Relaxed crystal structures

RbAuTeO6 (Imma), relaxed in r2SCAN:
{"group": "Imma", "cell": {"a": 7.228, "b": 7.169, "c": 10.043}, "sites": [["Rb", "4e", 0, 0.25, 0.6242], ["Au", "4a", 0, 0, 0], ["Te", "4c", 0.25, 0.25, 0.25], ["O", "4e", 0, 0.25, 0.9133], ["O", "4e", 0, 0.25, 0.3192], ["O", "16j", 0.2067, 0.0512, 0.1258]]}

RbCd3InO5 (P2/m), relaxed in r2SCAN:
{"group": "P2/m", "cell": {"a": 5.829, "b": 3.354, "c": 14.535, "beta": 97.41}, "sites": [["Rb", "1a", 0, 0, 0], ["Rb", "1e", 0.5, 0.5, 0], ["In", "2m", 0.4054, 0, 0.218], ["Cd", "2n", 0.9041, 0.5, 0.2149], ["Cd", "2m", 0.805, 0, 0.405], ["Cd", "2n", 0.302, 0.5, 0.4084], ["O", "2m", 0.6957, 0, 0.1428], ["O", "2n", 0.2296, 0.5, 0.1448], ["O", "2m", 0.1226, 0, 0.3133], ["O", "2n", 0.5938, 0.5, 0.3128], ["O", "1g", 0.5, 0, 0.5], ["O", "1f", 0, 0.5, 0.5]]}

RbCd3RhO5 (P2/m), relaxed in r2SCAN:
{"group": "P2/m", "cell": {"a": 5.789, "b": 3.292, "c": 14.179, "beta": 97.67}, "sites": [["Rb", "1a", 0, 0, 0], ["Rb", "1e", 0.5, 0.5, 0], ["Rh", "2m", 0.4099, 0, 0.2206], ["Cd", "2n", 0.9063, 0.5, 0.2123], ["Cd", "2m", 0.8011, 0, 0.402], ["Cd", "2n", 0.3009, 0.5, 0.4043], ["O", "2m", 0.6834, 0, 0.1435], ["O", "2n", 0.2486, 0.5, 0.1495], ["O", "2m", 0.1184, 0, 0.3093], ["O", "2n", 0.5831, 0.5, 0.303], ["O", "1g", 0.5, 0, 0.5], ["O", "1f", 0, 0.5, 0.5]]}

RbCd3RhO5 (R3m), no spin, relaxed in r2SCAN:
{"group": "R3m", "cell": {"a": 3.319, "c": 42.636}, "sites": [["Rb", "3a", 0, 0, 0], ["Rh", "3a", 0, 0, 0.4064], ["Cd", "3a", 0, 0, 0.8003], ["Cd", "3a", 0, 0, 0.1984], ["Cd", "3a", 0, 0, 0.5964], ["O", "3a", 0, 0, 0.7194], ["O", "3a", 0, 0, 0.0956], ["O", "3a", 0, 0, 0.4935], ["O", "3a", 0, 0, 0.8916], ["O", "3a", 0, 0, 0.2895]]}

RbAgPd2O4 (I4/mmm), relaxed in r2SCAN:
{"group": "I4/mmm", "cell": {"a": 6.946, "c": 10.045}, "sites": [["Rb", "2a", 0, 0, 0], ["Rb", "2b", 0, 0, 0.5], ["Ag", "4c", 0, 0.5, 0], ["Pd", "8f", 0.25, 0.25, 0.25], ["O", "16n", 0, 0.2914, 0.1554]]}

RbPd2AuO4 (I4/mmm), no spin, relaxed in r2SCAN:
{"group": "I4/mmm", "cell": {"a": 7.021, "c": 9.721}, "sites": [["Rb", "2a", 0, 0, 0], ["Rb", "2b", 0, 0, 0.5], ["Au", "4c", 0, 0.5, 0], ["Pd", "8f", 0.25, 0.25, 0.25], ["O", "16n", 0, 0.298, 0.15]]}

Rb2Cd5In3O10 (Pm), relaxed in r2SCAN:
{"group": "Pm", "cell": {"a": 5.823, "b": 3.355, "c": 14.705, "beta": 97.43}, "sites": [["Rb", "1a", 0, 0, 0], ["Rb", "1b", 0.499, 0.5, 0.0058], ["In", "1a", 0.4056, 0, 0.2265], ["In", "1b", 0.906, 0.5, 0.2264], ["In", "1a", 0.593, 0, 0.7909], ["Cd", "1b", 0.0953, 0.5, 0.793], ["Cd", "1a", 0.8026, 0, 0.4201], ["Cd", "1b", 0.3018, 0.5, 0.42], ["Cd", "1a", 0.1935, 0, 0.6061], ["Cd", "1b", 0.6975, 0.5, 0.6026], ["O", "1a", 0.7164, 0, 0.1545], ["O", "1b", 0.2146, 0.5, 0.1539], ["O", "1a", 0.0999, 0, 0.3111], ["O", "1b", 0.6001, 0.5, 0.3109], ["O", "1a", 0.4952, 0, 0.5055], ["O", "1b", 0, 0.5, 0.5079], ["O", "1a", 0.3046, 0, 0.8683], ["O", "1b", 0.7703, 0.5, 0.8655], ["O", "1a", 0.875, 0, 0.6967], ["O", "1b", 0.407, 0.5, 0.6977]]}

RbAuO3 (Pm-3m), no spin, relaxed in r2SCAN:
{"group": "Pm-3m", "cell": {"a": 4.099}, "sites": [["Rb", "1a", 0, 0, 0], ["Au", "1b", 0.5, 0.5, 0.5], ["O", "3c", 0, 0.5, 0.5]]}

RbCd3PdO5 (P2/m), relaxed in r2SCAN:
{"group": "P2/m", "cell": {"a": 5.718, "b": 3.401, "c": 14.203, "beta": 97.35}, "sites": [["Rb", "1a", 0, 0, 0], ["Rb", "1e", 0.5, 0.5, 0], ["Pd", "2m", 0.405, 0, 0.2192], ["Cd", "2n", 0.9005, 0.5, 0.214], ["Cd", "2m", 0.8012, 0, 0.4038], ["Cd", "2n", 0.3046, 0.5, 0.4046], ["O", "2m", 0.6798, 0, 0.1428], ["O", "2n", 0.2396, 0.5, 0.1481], ["O", "2m", 0.1318, 0, 0.3063], ["O", "2n", 0.6056, 0.5, 0.3119], ["O", "1g", 0.5, 0, 0.5], ["O", "1f", 0, 0.5, 0.5]]}
